Relaxed structures from a DFT study of gaseous MnBr; name: manganese monobromide

They can include metastable forms and fragments. An ion may have rearranged or come apart. Learned potentials proposed many of the starting structures.

The neutral form of MnBr (1 Br and 1 Mn atoms, septet), relaxed in ωB97X-D3(BJ):
2
pbc="F F F"
Mn 0.033 -0.461 -1.1
Br -0.033 0.461 1.1

The cation of MnBr (1 Br and 1 Mn atoms, charge +1, sextet), relaxed in ωB97X-D3(BJ):
2
pbc="F F F"
Mn 0.045 -0.447 -1.023
Br -0.045 0.447 1.023

The anion of MnBr (1 Br and 1 Mn atoms, charge -1, sextet), relaxed in ωB97X-D3(BJ):
2
pbc="F F F"
Mn 0.02 -0.495 -1.185
Br -0.02 0.495 1.185
